Relaxed surfaces of RbKCs2Hf2Mo2N8 (Pca21)

Miller indices refer to the conventional cell with roughly a = 12.2 Å, b = 6.1 Å, c = 17.2 Å. A slab's termination, or an adsorbate's site, needn't be the most stable one. Unless it was free, the lattice is the bulk crystal's, which may come from another functional.

A (101) slab (16 Cs, 16 Hf, 8 K, 16 Mo, 64 N and 8 Rb atoms), relaxed in r2SCAN with the first 64 atoms held:
128
Lattice="6.0899 0 0 0 21.0517 0 0 0 35.2281" pbc="T T F"
Cs 5.89 2.703 13.159
Cs 0.2 13.292 13.248
Rb 3.141 7.879 13.257
Rb 3.141 18.434 13.297
N 2.712 3.989 13.86
N 0.476 19.8 13.88
N 0.327 10.16 14.047
N 2.54 15.356 14.037
K 6.084 16.731 14.45
Cs 2.876 0.857 14.474
K 6.084 6.23 14.485
Cs 3.214 11.442 14.557
Mo 2.959 4.381 15.647
Mo 6.008 20.148 15.62
Mo 0.082 9.78 15.842
Mo 2.959 15.024 15.812
N 5.763 0.916 15.852
N 2.54 6.167 15.919
N 4.405 19.262 15.879
N 4.897 8.438 16.007
N 4.724 14.458 15.972
N 4.724 4.044 16.129
N 1.819 13.721 16.486
N 1.685 9.243 16.593
N 1.819 3.315 16.655
N 5.614 11.307 16.744
Hf 3.145 7.86 16.849
N 2.712 16.582 16.771
N 1.192 19.55 16.832
Hf 6.002 2.647 16.883
Hf 6.002 13.286 17.042
Hf 2.945 18.564 17.101
Cs 0.2 6.231 18.128
Rb 2.949 11.407 18.226
Cs 5.89 16.82 18.217
Rb 2.949 0.91 18.266
N 5.614 2.276 18.849
N 3.378 7.517 18.829
N 5.763 13.688 19.016
N 3.55 18.884 19.006
Cs 3.214 4.385 19.443
K 0.006 20.259 19.418
K 0.006 9.758 19.454
Cs 2.876 14.97 19.526
Mo 0.082 2.624 20.588
Mo 3.13 7.909 20.616
N 1.685 1.738 20.848
N 0.327 4.444 20.821
Mo 6.008 13.308 20.811
Mo 3.13 18.552 20.781
N 3.55 9.695 20.887
N 1.366 17.986 20.941
N 1.192 11.966 20.975
N 1.366 7.572 21.098
N 4.271 17.249 21.455
N 4.271 6.843 21.624
N 4.405 12.771 21.562
N 0.476 14.835 21.712
N 3.378 20.11 21.74
N 4.897 2.026 21.8
Hf 2.945 11.388 21.817
Hf 0.088 6.175 21.852
Hf 0.088 16.814 22.01
Hf 3.145 1.041 22.069
Cs 0.298 20.491 8.281
Cs 5.854 9.874 8.465
Rb 3.453 4.635 8.582
Rb 3.036 14.622 8.572
N 3.29 0.512 8.858
N 3.514 11.702 9.018
N 5.689 6.641 9.058
N 5.576 16.06 9.088
Cs 3.305 18.384 9.493
Cs 2.87 8.016 9.648
K 0.109 2.691 9.849
K 5.958 13.279 9.886
Mo 3.116 0.874 10.583
Mo 0.107 16.635 10.645
Mo 3.124 11.511 10.74
N 0.265 18.534 10.669
Mo 6.006 6.293 10.771
N 3.557 2.704 10.866
N 1.247 4.935 10.916
N 1.823 15.888 10.896
N 1.303 10.985 10.952
N 1.314 0.528 11.082
N 4.38 5.731 11.548
N 4.272 10.181 11.455
N 3.46 13.169 11.582
N 4.283 20.822 11.591
N 0.515 7.848 11.671
Hf 2.94 4.355 11.849
Hf 0.082 20.165 11.854
Hf 0.083 9.787 12.036
N 4.988 16.088 12.004
Hf 3.223 15.108 12.115
Cs 5.928 9.747 23.071
Cs 0.198 20.347 23.122
Rb 3.175 14.911 23.183
Rb 3.134 4.429 23.255
N 0.441 5.827 23.846
N 2.727 11.07 23.839
N 2.598 1.424 24.019
N 0.272 17.199 24.019
Cs 2.976 7.855 24.63
Cs 3.181 18.474 24.697
K 6.061 2.662 24.801
K 0.049 13.237 24.959
Mo 0.03 6.053 25.591
Mo 3.013 11.352 25.593
Mo 2.966 1 25.741
Mo 0.079 16.801 25.761
N 4.663 0.213 25.865
N 4.535 5.126 25.92
N 5.917 7.876 25.942
N 2.789 13.172 25.941
N 4.77 15.57 25.949
N 4.761 10.825 25.99
N 1.672 16.045 26.348
N 1.656 20.851 26.286
N 1.754 10.332 26.509
N 1.445 5.348 26.558
N 5.79 18.396 26.646
N 2.894 2.549 26.744
Hf 6.057 9.617 26.838
Hf 3.156 14.879 26.81
Hf 5.995 20.311 26.949
Hf 3.099 4.459 27.083

A (010) slab (16 Cs, 16 Hf, 8 K, 16 Mo, 64 N and 8 Rb atoms), relaxed in r2SCAN with the first 40 atoms held:
128
Lattice="12.1878 0 0 0 17.1649 0 0 0 28.3889" pbc="T T F"
N 9.647 0.037 12.342
N 8.635 8.62 12.342
N 12.092 3.692 12.515
N 6.19 12.274 12.515
N 3.485 8.304 12.834
N 2.609 16.886 12.834
N 5.99 4.59 12.969
N 0.104 13.173 12.969
N 4.94 1.839 13.689
N 1.154 10.421 13.689
N 7.879 2.423 13.861
N 10.403 11.005 13.861
Cs 9.192 5.332 14.026
Cs 9.09 13.914 14.026
Hf 9.295 0.997 14.094
Mo 6.195 3.138 14.109
Rb 6.069 7.484 14.099
Hf 8.986 9.579 14.094
Mo 12.087 11.72 14.109
Rb 0.025 16.066 14.099
Hf 3.201 0.997 14.294
Mo 0.101 3.138 14.28
Rb 12.163 7.484 14.29
Hf 2.893 9.579 14.294
Mo 5.993 11.72 14.28
Rb 6.119 16.066 14.29
Cs 3.098 5.332 14.363
Cs 2.996 13.914 14.363
N 1.785 2.423 14.528
N 4.309 11.005 14.528
N 11.034 1.839 14.7
N 7.248 10.421 14.7
N 12.084 4.59 15.42
N 6.198 13.173 15.42
N 9.579 8.304 15.555
N 8.703 16.886 15.555
N 5.998 3.692 15.874
N 0.096 12.274 15.874
N 3.553 0.037 16.047
N 2.541 8.62 16.047
Cs 3.209 5.95 8.052
Cs 2.884 14.533 8.052
Mo 0.746 3.235 8.172
Rb 9.903 5.974 8.158
Mo 5.348 11.818 8.172
Rb 8.379 14.557 8.158
N 2.583 2.896 8.339
N 3.511 11.479 8.339
N 11.977 1.894 8.582
N 6.305 10.477 8.582
Hf 4.244 1.961 8.957
Hf 1.849 10.544 8.957
N 0.211 4.66 9.198
N 5.883 13.243 9.198
N 9.273 8.277 9.55
N 9.009 16.86 9.55
N 5.376 3.271 9.873
N 0.717 11.854 9.873
N 3.743 0.341 10.048
N 2.351 8.923 10.048
K 0.166 0.147 10.512
Cs 9.489 2.61 10.498
K 5.928 8.73 10.512
Cs 8.792 11.192 10.498
N 7.433 6.181 10.608
N 10.848 14.763 10.608
N 4.213 6.373 10.743
N 1.881 14.956 10.743
Hf 5.799 5.037 10.98
Mo 8.92 7.335 10.981
Hf 0.295 13.619 10.98
Mo 9.361 15.917 10.981
Hf 12.132 5.255 11.188
Hf 6.149 13.837 11.188
N 10.45 6.261 11.318
Mo 2.86 7.542 11.31
N 7.832 14.844 11.318
Mo 3.234 16.124 11.31
K 6.4 0.708 11.405
K 11.882 9.29 11.405
Cs 2.738 3.116 11.619
Cs 3.356 11.698 11.619
N 1.38 6.568 11.758
N 4.714 15.15 11.758
N 7.474 6.568 16.631
N 10.808 15.15 16.631
Cs 8.832 3.116 16.77
Cs 9.45 11.698 16.77
K 0.306 0.708 16.984
K 5.788 9.29 16.984
N 4.356 6.261 17.071
Mo 8.954 7.542 17.079
N 1.738 14.844 17.071
Mo 9.328 16.124 17.079
Hf 6.039 5.255 17.201
Hf 0.055 13.837 17.201
Hf 11.893 5.037 17.409
Mo 2.826 7.335 17.408
Hf 6.389 13.619 17.409
Mo 3.268 15.917 17.408
N 10.307 6.373 17.645
N 7.975 14.956 17.645
N 1.339 6.181 17.781
N 4.754 14.763 17.781
K 6.26 0.147 17.877
Cs 3.395 2.61 17.891
K 12.021 8.73 17.877
Cs 2.699 11.192 17.891
N 9.837 0.341 18.34
N 8.445 8.923 18.34
N 11.47 3.271 18.516
N 6.811 11.854 18.516
N 3.179 8.277 18.839
N 2.915 16.86 18.839
N 6.305 4.66 19.191
N 11.977 13.243 19.191
Hf 10.338 1.961 19.432
Hf 7.943 10.544 19.432
N 5.883 1.894 19.807
N 0.211 10.477 19.807
N 8.677 2.896 20.05
N 9.605 11.479 20.05
Mo 6.84 3.235 20.217
Rb 3.809 5.974 20.231
Mo 11.442 11.818 20.217
Rb 2.285 14.557 20.231
Cs 9.303 5.95 20.337
Cs 8.978 14.533 20.337

A (101) slab (16 Cs, 16 Hf, 8 K, 16 Mo, 64 N and 8 Rb atoms), relaxed in r2SCAN with the first 70 atoms held:
128
Lattice="6.0899 0 0 0 21.0517 0 0 0 36.1661" pbc="T T F"
Cs 5.89 2.703 13.07
Rb 3.141 7.879 13.168
Cs 0.2 13.292 13.159
Rb 3.141 18.434 13.208
N 2.712 3.989 13.771
N 0.476 19.8 13.791
N 2.54 15.356 13.948
N 0.327 10.16 13.958
Cs 2.876 0.857 14.385
K 6.084 6.23 14.396
K 6.084 16.731 14.361
Cs 3.214 11.442 14.468
Mo 6.008 20.148 15.531
Mo 2.959 4.381 15.558
Mo 2.959 15.024 15.723
N 5.763 0.916 15.763
N 2.54 6.167 15.83
Mo 0.082 9.78 15.753
N 4.405 19.262 15.79
N 4.897 8.438 15.918
N 4.724 14.458 15.883
N 4.724 4.044 16.04
N 1.819 13.721 16.397
N 1.685 9.243 16.504
N 1.819 3.315 16.566
N 5.614 11.307 16.655
N 2.712 16.582 16.682
N 1.192 19.55 16.743
Hf 6.002 2.647 16.794
Hf 3.145 7.86 16.76
Hf 6.002 13.286 16.953
Hf 2.945 18.564 17.012
Cs 0.2 6.231 18.039
Rb 2.949 11.407 18.137
Cs 5.89 16.82 18.128
Rb 2.949 0.91 18.177
N 3.378 7.517 18.74
N 5.614 2.276 18.76
N 5.763 13.688 18.927
N 3.55 18.884 18.917
K 0.006 20.259 19.329
Cs 3.214 4.385 19.354
K 0.006 9.758 19.365
Cs 2.876 14.97 19.437
Mo 0.082 2.624 20.499
Mo 3.13 7.909 20.527
N 0.327 4.444 20.732
Mo 6.008 13.308 20.722
Mo 3.13 18.552 20.692
N 1.685 1.738 20.759
N 3.55 9.695 20.798
N 1.192 11.966 20.886
N 1.366 17.986 20.852
N 1.366 7.572 21.009
N 4.271 17.249 21.366
N 4.271 6.843 21.535
N 4.405 12.771 21.473
N 0.476 14.835 21.623
N 4.897 2.026 21.711
Hf 2.945 11.388 21.728
N 3.378 20.11 21.651
Hf 0.088 6.175 21.763
Hf 0.088 16.814 21.921
Hf 3.145 1.041 21.98
Cs 5.89 9.759 23.007
Rb 3.141 4.438 23.146
Rb 3.141 14.935 23.106
Cs 0.2 20.348 23.096
N 0.476 5.804 23.729
N 2.712 11.045 23.709
Cs 5.857 9.857 8.363
Rb 2.987 14.571 8.485
K 0.179 20.643 8.551
N 3.4 0.396 8.866
N 3.484 11.68 8.934
N 5.542 15.967 9.032
N 5.825 6.9 9.17
Rb 5.867 3.079 9.31
Cs 2.875 7.542 9.297
Cs 3.25 18.357 9.295
K 5.915 13.21 9.798
N 0.144 18.515 10.549
Mo 3.069 0.79 10.564
Mo 0.073 16.605 10.564
Mo 3.102 11.458 10.652
Mo 6.009 6.345 10.845
N 1.819 15.923 10.816
N 3.504 2.593 10.894
N 1.194 4.952 10.917
N 1.296 10.916 10.866
N 1.233 0.46 10.953
N 4.279 10.163 11.366
N 4.342 5.729 11.474
N 3.396 13.145 11.488
N 4.189 20.744 11.634
Hf 2.918 4.33 11.742
Hf 0.019 20.127 11.784
N 0.512 7.771 11.913
N 4.997 16.036 11.945
Hf 0.078 9.738 11.979
Hf 3.209 15.093 12.024
N 2.606 1.382 23.943
N 0.331 17.107 23.933
K 0.019 13.288 24.27
Cs 2.941 7.878 24.498
Cs 3.218 18.512 24.598
K 6.057 2.666 24.774
Mo 0.026 6.081 25.46
Mo 2.942 11.408 25.475
Mo 2.939 1.014 25.681
N 5.875 7.911 25.742
Mo 0.175 16.769 25.7
N 4.538 5.142 25.8
N 2.644 13.225 25.766
N 4.634 0.236 25.867
N 5.003 15.394 25.946
N 4.683 10.916 25.953
N 1.621 20.874 26.231
N 1.822 16.211 26.326
N 1.655 10.452 26.419
N 1.444 5.436 26.465
N 5.753 18.382 26.492
N 2.834 2.607 26.622
Hf 5.983 9.626 26.705
Hf 3.237 14.89 26.67
Hf 5.974 20.278 26.889
Hf 3.086 4.509 26.966
Cs 0.321 13.16 28.035

A (012) slab (24 Cs, 24 Hf, 12 K, 24 Mo, 96 N and 12 Rb atoms), relaxed in r2SCAN with the first 64 atoms held:
192
Lattice="12.1878 0 0 0 21.0471 0 0 0 30.2408" pbc="T T F"
Hf 9.295 2.633 13.159
Hf 6.191 7.87 13.157
Hf 8.986 13.156 13.159
Hf 12.091 18.394 13.157
Hf 3.201 2.517 13.322
N 4.94 3.554 13.316
Hf 0.097 7.768 13.3
Hf 2.893 13.041 13.322
N 1.154 14.078 13.316
Hf 5.997 18.292 13.3
N 12.092 5.744 13.431
N 8.034 8.673 13.433
N 6.19 16.268 13.431
N 10.248 19.197 13.433
N 8.703 0.748 13.612
N 9.579 11.271 13.612
N 4.803 9.27 13.674
N 1.291 19.793 13.674
N 7.879 3.931 13.794
N 10.403 14.454 13.794
N 1.94 8.295 13.966
N 4.154 18.818 13.966
N 11.034 2.969 14.14
N 7.248 13.493 14.14
N 3.553 0.721 14.196
N 2.541 11.244 14.196
N 1.785 3.545 14.337
N 5.99 6.215 14.321
N 4.309 14.069 14.337
N 0.104 16.739 14.321
Mo 6.195 4.371 14.41
N 10.897 8.719 14.45
Mo 9.277 9.632 14.414
Mo 12.087 14.894 14.41
N 7.385 19.243 14.45
Mo 9.005 20.155 14.414
Mo 0.101 4.272 14.55
Mo 3.183 9.537 14.548
Mo 5.993 14.795 14.55
Mo 2.911 20.06 14.548
Cs 9.192 6.208 15.612
Cs 9.09 16.732 15.612
K 6.072 0.784 15.696
K 12.166 0.777 15.706
K 0.021 11.308 15.696
K 6.115 11.301 15.706
Cs 3.098 6.013 15.887
Cs 2.996 16.536 15.887
N 8.635 9.864 16.141
N 9.647 20.388 16.141
N 5.998 3.801 16.17
N 0.096 14.325 16.17
N 12.084 4.796 16.32
N 6.198 15.32 16.32
N 3.485 9.321 16.36
N 2.609 19.845 16.36
Cs 9.195 2.616 16.758
Cs 9.086 13.139 16.758
Rb 6.069 7.921 16.917
Rb 0.025 18.445 16.917
Cs 3.102 2.384 17.084
Rb 12.163 7.81 17.073
Cs 2.992 12.907 17.084
Rb 6.119 18.334 17.073
Hf 9.141 6.161 8.149
Hf 9.14 16.685 8.149
Hf 12.083 0.883 8.235
Hf 6.199 11.407 8.235
Hf 6.019 0.885 8.385
Hf 3.032 6.044 8.359
Hf 0.075 11.408 8.385
Hf 3.062 16.567 8.359
N 10.309 1.662 8.495
N 7.972 12.185 8.495
N 4.584 7.194 8.579
N 12.131 9.481 8.62
N 1.51 17.718 8.579
N 6.151 20.004 8.62
N 7.657 7.291 8.693
N 10.625 17.815 8.693
N 1.252 2.192 8.763
N 8.772 4.355 8.779
N 4.842 12.716 8.763
N 9.509 14.878 8.779
N 4.273 1.462 9.033
N 1.821 11.985 9.033
N 10.72 6.781 9.121
N 7.562 17.305 9.121
N 3.37 4.36 9.3
N 1.533 6.891 9.274
N 6.041 9.793 9.347
N 2.724 14.883 9.3
N 4.561 17.415 9.274
N 0.053 20.316 9.347
Mo 6.071 7.917 9.435
Mo 0.023 18.44 9.435
N 7.389 1.767 9.49
Mo 9.044 2.644 9.457
N 10.893 12.29 9.49
Mo 9.237 13.167 9.457
Mo 2.885 2.58 9.59
Mo 12.163 7.872 9.564
Mo 3.209 13.103 9.59
Mo 6.119 18.396 9.564
K 12.115 4.401 10.33
K 6.167 14.925 10.33
K 6.044 4.366 10.39
K 0.05 14.889 10.39
Cs 9.13 9.689 10.494
Cs 9.152 20.213 10.494
Cs 3.04 9.528 10.671
Cs 3.054 20.051 10.671
N 9.67 2.822 11.135
N 8.612 13.346 11.135
N 6.017 7.379 11.153
N 0.077 17.903 11.153
N 2.621 2.321 11.345
N 12.063 8.29 11.311
N 3.473 12.845 11.345
N 6.219 18.813 11.311
Cs 9.192 6.124 11.867
Cs 9.09 16.648 11.867
Rb 0.049 0.945 12.048
Rb 6.045 11.469 12.048
Rb 6.139 0.823 12.177
Cs 3.1 5.921 12.162
Rb 12.143 11.347 12.177
Cs 2.994 16.444 12.162
N 1.075 10.515 18.147
N 5.018 21.038 18.147
Hf 6.144 4.281 18.189
Hf 8.95 9.638 18.19
Hf 12.138 14.805 18.189
Hf 9.332 20.161 18.19
N 12.089 2.175 18.26
Hf 0.061 4.191 18.297
Hf 2.832 9.536 18.304
N 6.192 12.698 18.26
Hf 6.033 14.715 18.297
Hf 3.262 20.059 18.304
N 7.926 5.147 18.505
N 10.356 15.671 18.505
N 9.598 7.778 18.642
N 8.684 18.301 18.642
N 4.777 5.664 18.746
N 1.316 16.187 18.746
N 7.981 0.407 18.903
N 10.301 10.931 18.903
N 1.842 4.695 19.107
N 4.252 15.219 19.107
N 2.49 7.737 19.153
N 7.24 9.945 19.204
N 3.604 18.26 19.153
N 11.042 20.469 19.204
N 1.894 0.035 19.388
Mo 6.201 0.771 19.407
N 5.959 2.667 19.41
N 4.2 10.558 19.388
Mo 12.08 11.294 19.407
N 0.135 13.19 19.41
Mo 0.149 0.789 19.531
N 10.858 5.091 19.478
Mo 9.238 6.108 19.464
Mo 5.945 11.312 19.531
N 7.424 15.615 19.478
Mo 9.044 16.631 19.464
Mo 3.115 5.998 19.601
Mo 2.979 16.521 19.601
K 6.126 7.738 20.2
K 12.1 7.849 20.237
K 12.155 18.262 20.2
K 6.182 18.373 20.237
Cs 9.254 2.651 20.613
Cs 9.028 13.174 20.613
N 5.887 0.065 21.008
Cs 3.289 2.308 20.959
N 0.207 10.588 21.008
Cs 2.805 12.831 20.959
N 8.628 6.406 21.105
N 9.654 16.93 21.105
N 12.148 1.458 21.156
N 6.134 11.981 21.156
N 3.362 5.953 21.36
N 2.732 16.476 21.36
Rb 6.14 4.777 21.563
Rb 12.142 15.301 21.563
Rb 0.435 4.33 21.73
Cs 9.183 9.442 21.656
Rb 5.659 14.853 21.73
Cs 9.098 19.966 21.656
Cs 2.932 9.031 21.931
Cs 3.162 19.555 21.931

A (100) slab (8 Cs, 8 Hf, 4 K, 8 Mo, 32 N and 4 Rb atoms), relaxed in r2SCAN with the first 28 atoms held:
64
Lattice="6.0899 0 0 0 17.1649 0 0 0 29.0617" pbc="T T F"
N 4.897 8.545 12.516
N 1.685 0.279 12.584
Mo 0.082 1.152 12.886
Hf 3.145 7.586 12.868
Cs 3.214 3.251 12.971
Cs 0.2 5.517 12.967
Cs 3.214 11.833 13.073
Cs 0.2 14.1 13.077
Mo 0.082 9.734 13.158
Hf 3.145 16.168 13.176
N 1.685 8.861 13.46
N 4.897 17.127 13.528
N 0.327 2.501 14.129
N 3.378 6.16 14.284
N 5.614 10.458 14.778
N 2.54 15.326 14.915
Hf 0.088 3.316 15.972
Mo 3.13 5.444 15.968
Rb 2.949 9.681 16.044
N 1.819 12.575 15.965
N 4.724 13.473 15.973
K 6.084 16.208 16.047
Rb 3.141 1.098 16.094
K 0.006 7.625 16.09
N 4.271 3.992 16.173
N 1.366 4.891 16.165
Hf 6.002 11.898 16.166
Mo 2.959 14.027 16.17
K 6.059 6.411 8.34
N 2.993 6.636 8.409
K 0.004 15.058 8.555
N 3.335 15.334 8.879
N 1.555 4.182 9.575
Hf 5.933 3.28 9.785
Mo 2.939 5.528 9.764
N 4.526 12.699 9.791
N 4.65 4.706 9.935
Rb 3.208 9.154 9.895
N 1.439 13.263 9.86
Rb 2.986 0.712 10.091
Hf 0.15 11.853 10.063
Mo 3.168 14.047 10.051
N 5.672 1.939 11.245
N 2.574 6.605 11.224
N 3.347 14.761 11.758
N 0.329 11.076 11.883
N 0.438 1.797 17.251
N 3.576 6.723 17.273
N 5.652 10.916 17.868
N 2.693 14.765 17.88
N 4.346 0.28 18.804
N 1.618 8.794 18.828
Mo 6.037 1.166 18.933
Cs 6.005 5.248 18.894
Hf 3.129 7.597 19.011
Cs 6.042 13.632 19.194
Mo 0.024 9.789 19.252
Hf 2.949 16.168 19.254
N 1.319 17.153 19.599
N 4.664 8.57 19.66
N 5.876 2.523 20.024
Cs 2.922 2.54 20.486
N 0.282 10.846 20.615
Cs 3.181 10.787 21.135
